Relaxed structures from a DFT study of gaseous AlH2(CF3); name: dihydrido(trifluoromethyl)aluminium

They can include metastable forms and fragments. An ion may have rearranged or come apart. Learned potentials proposed many of the starting structures.

The neutral form of AlH2(CF3) (1 Al, 1 C, 3 F and 2 H atoms, singlet), relaxed in ωB97X-D3(BJ):
7
pbc="F F F"
Al -0.069 -0.228 -1.153
H 0.513 0.85 -2.138
H -0.682 -1.616 -1.568
F -0.966 -0.398 1.561
C 0.02 0.181 0.828
F 1.197 -0.293 1.34
F -0.013 1.504 1.131

The cation of AlH2(CF3) (1 Al, 1 C, 3 F and 2 H atoms, charge +1, doublet), relaxed in ωB97X-D3(BJ):
7
pbc="F F F"
Al 0.159 1.65 -0.011
H 0.899 2.356 1.149
H -0.635 1.665 -1.341
F -1.314 -1.728 0.177
C -0.158 -1.434 -0.28
F 0.294 -0.204 0.425
F 0.755 -2.306 -0.119

The anion of AlH2(CF3) (1 Al, 1 C, 3 F and 2 H atoms, charge -1, doublet), relaxed in ωB97X-D3(BJ):
7
pbc="F F F"
Al 0.377 -0.319 -1.235
H -0.974 -1.016 -1.808
H 0.681 1.15 -1.861
F -0.191 -1.166 1.53
C 0.05 -0.019 0.801
F 1.092 0.587 1.474
F -1.036 0.784 1.098
